Relaxed point defects in Pt3Si2 (Cmcm)

Each is one defect in a periodic cell, named by the atoms that it adds and removes. Nearby atoms may have rearranged, and its site needn't be the most stable one. Unless it was free, the lattice is the bulk crystal's, which may come from another functional.

One interstitial C atom (CPt30Si20), relaxed in r2SCAN with the lattice free:
51
Lattice="-1.6487 6.099 -7.6349 -3.2974 0 -15.2699 -6.5214 0 7.6193" pbc="T T T"
Si -4.951 2.932 -17.16
Pt -6.616 4.129 -15.755
Si -4.934 6.042 -15.193
Pt -4.913 1.959 -14.844
Si -6.578 3.144 -13.408
Pt -6.625 5.598 -13.401
Si -3.284 3.144 -13.337
Pt -3.236 5.598 -13.344
Pt -9.711 5.703 -13.107
Pt -8.167 1.858 -11.89
Pt -4.948 1.959 -11.901
Si -4.928 6.042 -11.551
Si -6.492 0.02 -11.472
Si -3.354 0.025 -11.522
Pt -6.594 4.147 -11.084
Pt -3.245 4.129 -10.99
Pt -9.83 4.048 -10.915
Pt -8.191 0.425 -9.563
Si -8.191 2.893 -9.563
Si -4.91 2.932 -9.585
Pt -4.883 0.462 -9.546
Pt -6.553 4.048 -8.21
Pt -3.265 4.139 -8.088
Pt -9.789 4.147 -8.042
Si -6.519 0.06 -7.625
Pt -8.215 1.858 -7.236
Pt -4.882 1.948 -7.209
Pt -1.658 1.93 -7.205
Pt -6.672 5.703 -6.019
Si -6.538 3.171 -5.851
Si -3.282 3.134 -5.737
Pt -3.282 5.574 -5.737
Pt -4.906 1.93 -4.27
Pt -1.682 1.948 -4.265
Pt -8.113 2.046 -4.314
Si -6.486 0.021 -3.657
Pt -6.538 4.402 -3.717
Pt -3.298 4.139 -3.387
Pt -8.372 0.418 -1.97
Pt -4.714 0.418 -1.886
Pt -1.681 0.462 -1.929
Si -8.232 2.8 -1.922
Si -4.853 2.8 -1.934
C -6.543 3.461 -1.928
Si -6.599 0.021 -0.198
Pt -6.548 4.402 -0.138
Si -3.21 0.025 0.048
Si -0.072 0.02 -0.002
Pt -4.972 2.046 0.459
Si -6.547 3.171 1.995
Si -6.566 0.06 3.77

One interstitial He atom (HePt48Si32), relaxed in r2SCAN with the lattice free:
81
Lattice="6.6451 0.0003 -7.4396 -0.0001 0 -14.8792 -13.2897 12.178 7.4395" pbc="T T T"
Si 3.323 0.041 -18.408
Pt 5.17 0.444 -16.73
Pt 1.492 0.475 -16.734
Si 1.656 2.978 -16.698
Pt -0.001 4.154 -15.262
Pt -4.963 10.248 -15.301
Si -1.657 6.134 -15.056
Si 3.333 0.06 -15.045
Si -6.636 12.16 -14.696
Pt 1.666 1.94 -14.427
Pt -3.316 8.041 -14.448
Si -0.115 3.11 -13.011
Si -3.327 3.157 -13.011
He 1.673 4.258 -13.012
Pt -3.179 5.635 -13.011
Pt -0.285 5.736 -13.011
Si -4.953 9.253 -13.011
Pt -1.705 1.949 -11.564
Pt 1.666 1.94 -11.596
Pt -3.315 8.041 -11.574
Pt -6.627 8.068 -11.584
Si -4.971 6.074 -11.314
Si -6.636 12.16 -11.326
Si 3.333 0.06 -10.977
Si -1.657 6.132 -10.965
Pt 0.001 4.154 -10.759
Pt -3.311 4.146 -10.692
Pt -8.299 10.233 -10.713
Pt -4.963 10.247 -10.721
Pt 5.171 0.444 -9.292
Pt 1.492 0.475 -9.288
Si -1.63 2.951 -9.292
Si 1.656 2.978 -9.323
Pt -3.493 6.54 -9.277
Pt -6.462 6.568 -9.279
Si -3.329 9.034 -9.292
Si -6.617 9.069 -9.292
Pt 0.012 4.17 -7.879
Pt -8.314 10.229 -7.87
Pt -4.963 10.254 -7.857
Pt -3.294 4.129 -7.831
Si 3.323 0.04 -7.614
Si -1.642 6.136 -7.615
Si -4.975 6.104 -7.257
Si -6.628 12.136 -7.257
Pt -1.574 1.946 -7.014
Pt 1.659 1.989 -7.002
Pt -6.625 8.09 -6.995
Pt -3.314 8.068 -7.004
Si -3.191 3.07 -5.571
Si 0.023 3.194 -5.571
Pt -3.022 5.716 -5.572
Pt -0.128 5.665 -5.572
Si -8.323 9.236 -5.572
Si -4.952 9.269 -5.571
Pt -11.437 11.735 -5.571
Pt -8.47 11.725 -5.571
Pt -1.574 1.947 -4.128
Pt 1.659 1.989 -4.141
Pt -6.627 8.09 -4.149
Pt -3.313 8.067 -4.139
Si -4.974 6.105 -3.887
Si -6.628 12.135 -3.886
Si -1.642 6.134 -3.527
Pt -3.296 4.129 -3.312
Pt 0.013 4.171 -3.263
Pt -8.314 10.229 -3.274
Pt -4.963 10.253 -3.286
Si -1.63 2.951 -1.852
Pt -3.493 6.54 -1.866
Pt -6.462 6.567 -1.864
Si -3.329 9.034 -1.851
Si -6.617 9.069 -1.851
Pt -3.309 4.146 -0.45
Pt -8.299 10.232 -0.43
Si -4.971 6.073 0.171
Pt -1.706 1.948 0.421
Pt -6.625 8.067 0.441
Si -8.301 9.241 1.868
Pt -8.463 11.733 1.868
Pt -11.432 11.763 1.868

One interstitial N atom (NPt48Si32), relaxed in r2SCAN with the lattice free:
81
Lattice="-6.5676 0.0072 -7.5218 0 0 15.0436 13.1217 12.2093 7.5218" pbc="T T T"
Pt -1.795 0.449 -1.875
Si -1.686 2.91 -1.885
Pt -4.77 0.337 -1.693
Pt -0.048 4.154 -0.472
Pt 4.924 10.234 -0.436
Si 1.616 6.05 0.135
Pt -1.598 1.948 0.445
Pt 3.264 8.054 0.435
N 1.597 2.759 1.874
Si -0.059 3.303 1.874
Si 3.256 3.317 1.874
Pt -0.205 5.667 1.874
Pt 3.426 5.683 1.874
Si 4.93 9.237 1.874
Pt -1.598 1.948 3.304
Pt 6.575 8.042 3.31
Pt 3.264 8.054 3.314
Si 1.616 6.05 3.614
Pt 1.659 1.747 3.652
Si 4.897 6.153 3.923
Si 6.557 12.198 3.96
Pt -0.048 4.154 4.221
Pt 3.28 4.173 4.215
Pt 4.924 10.234 4.185
Pt 8.171 10.267 4.18
Pt -4.77 0.337 5.442
Pt -1.795 0.449 5.623
Si -1.686 2.91 5.633
Pt 6.713 6.554 5.613
Si 6.567 9.014 5.636
Si 3.254 9.062 5.627
Si 1.635 2.96 5.742
Pt 3.092 6.592 5.651
Pt -0.08 4.126 7.089
Pt 3.307 4.149 7.104
Pt 4.926 10.228 7.076
Pt 8.179 10.185 7.103
Si 4.901 6.156 7.343
Si -0.068 0.035 7.405
Si 1.615 6.037 7.68
Si 9.867 12.15 7.749
Pt 6.552 8.028 7.938
Pt -1.776 1.945 7.962
Pt 1.625 1.976 7.997
Pt 3.239 8.072 7.966
Si -0.076 3.117 9.396
Si 3.302 3.155 9.396
Pt -0.185 5.627 9.396
Pt 3.414 5.659 9.396
Si 4.927 9.23 9.396
Si 8.166 9.242 9.396
Pt 11.691 11.74 9.396
Pt 8.011 11.753 9.396
Pt -1.776 1.945 10.831
Pt 1.625 1.976 10.795
Pt 3.239 8.072 10.827
Pt 6.552 8.028 10.855
Si 9.867 12.15 11.044
Si 1.615 6.037 11.112
Si -0.068 0.035 11.388
Si 4.901 6.156 11.449
Pt -0.08 4.126 11.703
Pt 3.307 4.149 11.688
Pt 4.926 10.228 11.717
Pt 8.179 10.185 11.69
Si 1.635 2.96 13.051
Pt 3.092 6.592 13.142
Pt 6.713 6.554 13.179
Si 6.567 9.014 13.157
Si 3.254 9.062 13.166
Pt 3.28 4.173 14.577
Pt 8.171 10.267 14.612
Si 6.557 12.198 14.832
Si 4.897 6.153 14.869
Pt 1.659 1.747 15.14
Si 9.842 12.097 15.106
Pt 6.575 8.042 15.482
Si 8.178 9.264 16.918
Pt 11.597 11.719 16.918
Pt 8.068 11.759 16.918
Si 9.842 12.097 18.73

One interstitial H atom (HPt48Si32), relaxed in r2SCAN with the lattice free:
81
Lattice="-6.6292 0.0021 -7.4458 0 0 14.8915 13.2544 12.1895 7.4458" pbc="T T T"
H -4.363 1.199 -5.59
Si -3.283 0.002 -3.491
Pt -1.438 0.45 -1.869
Pt -5.122 0.476 -1.869
Si -1.643 2.937 -1.871
Pt -0.027 4.182 -0.441
Pt 4.948 10.235 -0.442
Si -3.303 0.062 -0.181
Si 6.619 12.134 0.145
Si 1.654 6.074 0.175
Pt -1.644 1.955 0.421
Pt 3.296 8.061 0.419
Si -0.047 3.22 1.856
Si 3.375 3.226 1.856
Pt -0.19 5.686 1.856
Pt 3.504 5.678 1.856
Si 4.947 9.241 1.856
Pt -1.644 1.955 3.29
Pt 1.606 2.023 3.302
Pt 3.296 8.061 3.292
Pt 6.63 8.071 3.28
Si 1.654 6.074 3.536
Si 6.619 12.134 3.566
Si -3.303 0.062 3.892
Si 4.968 6.152 3.903
Pt -0.027 4.182 4.152
Pt 3.318 4.154 4.151
Pt 4.948 10.235 4.153
Pt 8.291 10.246 4.159
Pt -1.438 0.45 5.58
Pt -5.122 0.476 5.58
Si -1.643 2.937 5.582
Si 1.632 2.991 5.596
Pt 3.122 6.546 5.581
Pt 6.802 6.571 5.573
Si 3.293 9.031 5.58
Si 6.642 9.064 5.578
Pt 3.331 4.134 7.001
Pt -0.027 4.161 7.018
Pt 4.967 10.225 7.001
Pt 8.291 10.27 7.013
Si -3.283 0.002 7.202
Si 4.97 6.153 7.255
Si 1.656 6.052 7.622
Si 6.623 12.17 7.632
Pt -1.675 1.952 7.868
Pt 1.637 1.98 7.879
Pt 3.306 8.043 7.869
Pt 6.647 8.078 7.876
Si 3.332 3.137 9.301
Si -0.028 3.174 9.301
Pt 3.49 5.637 9.301
Pt -0.184 5.676 9.301
Si 4.958 9.235 9.301
Si 8.305 9.284 9.301
Pt 11.439 11.74 9.301
Pt 8.477 11.771 9.301
Pt -1.675 1.952 10.734
Pt 1.637 1.98 10.724
Pt 3.306 8.043 10.734
Pt 6.647 8.078 10.726
Si 1.656 6.052 10.98
Si 6.623 12.17 10.97
Si 4.97 6.153 11.347
Pt 3.331 4.134 11.601
Pt -0.027 4.161 11.585
Pt 4.967 10.225 11.601
Pt 8.291 10.27 11.59
Si 1.632 2.991 13.006
Pt 3.122 6.546 13.021
Pt 6.802 6.571 13.029
Si 3.293 9.031 13.023
Si 6.642 9.064 13.024
Pt 8.291 10.246 14.443
Pt 3.318 4.154 14.451
Si 4.968 6.152 14.699
Pt 1.606 2.023 15.3
Pt 6.63 8.071 15.322
Si 8.298 9.223 16.747
Pt 8.456 11.687 16.747
Pt 11.42 11.731 16.747

One interstitial B atom (BPt48Si32), relaxed in r2SCAN with the lattice free:
81
Lattice="-6.6455 -0.015 -7.4489 -0.004 0.0309 14.9013 13.2921 12.2086 7.4721" pbc="T T T"
Si -3.327 0.025 -3.55
Pt -5.186 0.42 -1.879
Pt -1.48 0.44 -1.878
Si -1.646 2.906 -1.901
Pt 0.059 4.091 -0.463
Pt 4.975 10.231 -0.425
Si -3.32 0.039 -0.203
Si 1.667 6.119 -0.196
Si 6.631 12.159 0.202
Pt -1.657 1.965 0.413
Pt 3.308 8.032 0.423
Si 3.307 3.128 1.844
Si 0.03 3.154 1.851
Pt 0.295 5.643 1.887
Pt 3.164 5.632 1.859
Si 4.958 9.258 1.858
Pt 1.645 1.934 3.279
Pt -1.659 1.974 3.257
Pt 3.331 8.06 3.303
Pt 6.631 8.084 3.286
Si 4.979 6.062 3.484
Si 6.627 12.162 3.544
Si -3.323 0.053 3.892
Si 1.672 6.163 3.912
Pt 0.017 4.142 4.146
Pt 3.279 4.107 4.137
Pt 8.328 10.232 4.182
Pt 4.978 10.257 4.17
Pt 6.436 6.538 5.544
Pt -5.181 0.437 5.573
Pt -1.488 0.48 5.568
Si 1.602 2.9 5.566
Si -1.651 2.974 5.563
Pt 3.516 6.514 5.551
Si 3.335 9.05 5.594
Si 6.633 9.079 5.587
B 4.976 5.292 6.655
Pt 3.251 4.087 6.975
Pt -0.005 4.175 7.012
Pt 4.982 10.244 7.046
Pt 8.346 10.264 7.015
Si -3.32 0.038 7.245
Si 1.641 6.14 7.257
Si 6.628 12.153 7.636
Pt 1.637 1.947 7.867
Pt -1.654 1.987 7.865
Pt 3.199 8.09 7.865
Pt 6.76 8.099 7.868
Si 4.982 6.515 8.218
Si 3.283 3.134 9.3
Si 0.01 3.178 9.292
Pt 3.032 5.629 9.338
Pt 0.163 5.674 9.312
Si 4.953 9.317 9.306
Si 8.357 9.282 9.346
Pt 8.477 11.751 9.325
Pt 11.424 11.758 9.317
Pt 1.644 1.948 10.729
Pt -1.658 1.983 10.717
Pt 3.34 8.075 10.735
Pt 6.618 8.109 10.717
Si 4.976 5.996 11.035
Si 6.64 12.172 10.997
Si 1.636 6.185 11.359
Pt 0.027 4.148 11.579
Pt 3.287 4.131 11.609
Pt 8.315 10.25 11.632
Pt 4.97 10.274 11.605
Si 1.659 2.914 13.018
Pt 3.491 6.563 13.021
Pt 6.463 6.596 13.014
Si 3.343 9.049 13.039
Si 6.615 9.084 13.033
Pt 3.304 4.161 14.451
Pt 8.268 10.282 14.468
Si 4.977 6.103 15.076
Pt 1.664 1.959 15.321
Pt 6.647 8.082 15.333
Si 8.286 9.299 16.798
Pt 8.469 11.768 16.781
Pt 11.419 11.803 16.763

One interstitial F atom (FPt48Si32), relaxed in r2SCAN with the lattice free:
81
Lattice="-6.6822 0.0163 -7.4948 -0.0145 -0.0303 15.0023 13.3694 12.0838 7.464" pbc="T T T"
Si -3.354 0.042 -3.587
Pt -1.51 0.446 -1.879
Pt -5.18 0.458 -1.875
Si -1.665 2.871 -1.915
Si 3.281 9.019 -1.91
Pt -0.093 4.097 -0.455
Pt 4.987 10.114 -0.453
Si 1.589 5.972 0.047
Si 6.656 11.991 0.141
Pt -1.67 1.881 0.449
Pt 3.154 8.001 0.421
Si 3.258 3.064 1.843
Pt -0.212 5.584 1.836
Si 4.983 9.12 1.807
Si -0.066 3.125 1.879
Pt 3.035 5.544 1.936
Pt -1.67 1.917 3.343
Pt 1.62 1.937 3.316
Pt 3.419 7.954 3.276
Pt 6.584 7.984 3.259
Si 1.551 6.071 3.627
Si 6.664 12.029 3.574
Si -3.348 0.027 3.945
Si 4.996 6.054 3.9
Pt 8.337 10.135 4.149
Pt -0.044 4.145 4.15
Pt 3.405 4.054 4.174
Pt 4.98 10.15 4.182
Pt -5.208 0.441 5.626
Si 1.734 2.891 5.587
Pt 3.154 6.471 5.584
Pt 6.833 6.499 5.578
Si 3.324 8.942 5.587
Si 6.667 8.982 5.582
Pt -1.508 0.456 5.655
Si -1.67 2.952 5.678
Pt 0.188 3.961 6.96
Pt 3.41 4.049 7.031
Pt 4.979 10.127 7.033
Pt 8.3 10.184 7.03
Si -3.355 0.056 7.34
Si 5.002 6.137 7.298
Si 10.038 12.065 7.303
Si 1.72 5.957 7.541
Si 6.653 12.06 7.649
Pt -1.689 1.975 7.95
Pt 3.278 7.952 7.902
Pt 6.716 7.981 7.903
Pt 1.743 1.865 7.959
Si 0.043 3.092 9.344
Pt 3.504 5.542 9.326
Si 4.978 9.14 9.313
Si 3.371 3.066 9.379
Pt 0.28 5.564 9.433
Si 8.316 9.167 9.414
Pt 8.508 11.619 9.368
Pt 11.516 11.587 9.359
Pt -1.688 1.871 10.774
Pt 1.642 1.931 10.819
Pt 3.404 7.947 10.806
Pt 6.599 7.98 10.792
Si 6.66 12.029 11.039
Si 1.758 6.027 11.139
Si 4.992 6.043 11.412
Pt 3.366 4.112 11.646
Pt -0.11 4.072 11.665
Pt 4.984 10.141 11.674
Pt 8.371 10.125 11.657
Si 1.531 2.88 13.087
Pt 3.089 6.488 13.141
Pt 6.878 6.505 13.13
Si 6.712 9.028 13.089
Pt 3.118 3.914 14.443
Si 4.989 6.718 14.548
Pt 8.399 10.164 14.533
Pt 6.823 7.993 15.418
Pt 1.52 1.855 15.461
F 4.986 5.367 15.505
Pt 11.495 11.595 16.823
Si 8.39 9.144 16.913
Pt 8.518 11.6 16.861
